Relaxed structures: C2/m Nb2Se(001) on Fm-3m Cu(100)

2 cells of Nb2Se(001) on 8 of Cu(100), with [010] along [001]; the film is strained by +4.2% and +2.0% in the plane and −2.6% along its normal. The learned potential PET-MAD placed the film on the substrate, for up to three pairs of terminations. DFT then relaxed up to 6 Å on each side of the interface, with the rest of the substrate held and the rest of the film rigid, and the same atoms of each slab alone.

The interface (56 Cu, 32 Nb and 16 Se atoms), relaxed in r2SCAN+rVV10:
104
Lattice="2.5239 2.5239 0 -10.0957 10.0957 0 0 0 43.2" pbc="T T F"
Cu 0 2.523 7.403
Cu 2.524 2.523 7.403
Cu -2.524 5.047 7.403
Cu 0 5.047 7.403
Cu -5.048 7.571 7.403
Cu -2.524 7.571 7.403
Cu -7.572 10.095 7.403
Cu -5.048 10.095 7.403
Cu 1.261 1.261 9.121
Cu -1.263 3.784 9.121
Cu 1.261 3.784 9.121
Cu -3.787 6.308 9.121
Cu -1.263 6.308 9.121
Cu -6.311 8.832 9.121
Cu -3.787 8.832 9.121
Cu -6.311 11.356 9.121
Cu 0.001 0.001 10.899
Cu -2.523 2.525 10.899
Cu 0.001 2.525 10.899
Cu -5.047 5.049 10.899
Cu -2.523 5.049 10.899
Cu -7.571 7.573 10.899
Cu -5.047 7.573 10.899
Cu -7.571 10.097 10.899
Cu -1.262 1.262 12.653
Cu 1.262 1.262 12.653
Cu -3.786 3.786 12.653
Cu -1.262 3.786 12.653
Cu -6.31 6.31 12.653
Cu -3.786 6.31 12.653
Cu -8.834 8.834 12.653
Cu -6.31 8.834 12.653
Cu -2.516 2.524 14.408
Cu -0.004 2.531 14.416
Cu 2.518 2.522 14.416
Cu -2.518 5.037 14.421
Cu -5.048 5.057 14.423
Cu -5.054 7.575 14.422
Cu -7.556 10.086 14.421
Cu -5.044 10.084 14.412
Cu 1.249 1.263 16.144
Cu -1.28 1.29 16.202
Cu -1.233 3.778 16.231
Cu -3.784 6.325 16.165
Cu -1.241 6.281 16.168
Cu -8.802 8.811 16.17
Cu -6.305 8.806 16.24
Cu -3.811 8.847 16.216
Cu -7.578 12.611 17.816
Cu -5.024 5.052 17.858
Cu -2.543 5.065 17.915
Cu -7.609 10.136 17.933
Cu -2.495 2.521 17.982
Cu 0.056 2.479 18.035
Cu -5.008 7.522 18.029
Cu -5.06 10.076 17.989
Se -2.762 3.856 20.185
Nb -2.963 6.559 20.202
Se -6.516 10.188 20.198
Nb -9.223 10.372 20.215
Se 0.672 2.932 20.535
Se -5.607 6.759 20.534
Nb -1.011 4.602 22.141
Nb -7.267 8.43 22.146
Nb -4.004 5.116 22.346
Nb -7.791 11.428 22.351
Nb -0.608 1.684 22.527
Nb -4.354 8.023 22.53
Nb -2.311 3.438 24.357
Nb -6.099 9.743 24.359
Nb -2.669 6.304 24.532
Nb -8.978 10.09 24.532
Nb 0.624 3.039 24.774
Nb -5.686 6.825 24.774
Se -1.066 4.713 26.307
Se -7.376 8.499 26.307
Se -0.099 1.202 26.686
Se -3.885 7.512 26.686
Nb -3.737 4.847 26.793
Nb -7.523 11.156 26.793
Nb 0.537 0.61 29.154
Nb -3.249 6.92 29.154
Se -3.103 4.25 29.26
Se -6.889 10.56 29.26
Se 0.389 3.266 29.642
Se -5.921 7.052 29.642
Nb -1.305 4.944 31.175
Nb -7.615 8.729 31.175
Nb -4.318 5.469 31.415
Nb -8.104 11.779 31.415
Nb -0.883 2.032 31.593
Nb -4.669 8.342 31.593
Nb -2.585 3.713 33.415
Nb -6.371 10.023 33.415
Nb -2.98 6.636 33.604
Nb -9.29 10.422 33.604
Nb 0.308 3.342 33.875
Nb -6.002 7.128 33.875
Se -1.347 4.999 35.406
Se -7.657 8.784 35.406
Nb -4.017 5.148 35.584
Nb -7.803 11.458 35.584
Se -0.369 1.497 35.839
Se -4.155 7.806 35.839

The strained slab of C2/m Nb2Se(001) alone (32 Nb and 16 Se atoms), relaxed in r2SCAN+rVV10:
48
Lattice="2.5239 2.5239 0 -10.0957 10.0957 0 0 0 28.8" pbc="T T F"
Se -2.765 3.879 6.54
Se -6.551 10.188 6.54
Nb -2.882 6.518 6.813
Nb -9.192 10.304 6.813
Se 0.743 2.893 6.935
Se -5.566 6.679 6.935
Nb -0.92 4.556 8.542
Nb -7.23 8.342 8.542
Nb -3.954 5.065 8.795
Nb -7.74 11.375 8.795
Nb -0.554 1.663 8.941
Nb -4.34 7.973 8.941
Nb -2.272 3.389 10.766
Nb -6.058 9.699 10.766
Nb -2.63 6.261 10.961
Nb -8.94 10.047 10.961
Nb 0.662 2.996 11.203
Nb -5.647 6.782 11.203
Se -1.028 4.67 12.736
Se -7.338 8.456 12.736
Se -0.061 1.159 13.115
Se -3.847 7.469 13.115
Nb -3.699 4.804 13.222
Nb -7.485 11.113 13.222
Nb -3.211 6.877 15.583
Nb -9.521 10.662 15.583
Se -3.065 4.207 15.689
Se -6.851 10.517 15.689
Se 0.427 3.223 16.071
Se -5.883 7.009 16.071
Nb -1.267 4.901 17.604
Nb -7.577 8.686 17.604
Nb -4.28 5.426 17.844
Nb -8.066 11.736 17.844
Nb -0.845 1.989 18.022
Nb -4.631 8.299 18.022
Nb -2.547 3.67 19.844
Nb -6.332 9.98 19.844
Nb -2.942 6.593 20.033
Nb -9.252 10.379 20.033
Nb 0.346 3.299 20.304
Nb -5.964 7.085 20.304
Se -1.309 4.956 21.835
Se -7.619 8.742 21.835
Nb -3.979 5.105 22.013
Nb -7.765 11.415 22.013
Se -0.331 1.454 22.268
Se -4.117 7.763 22.268
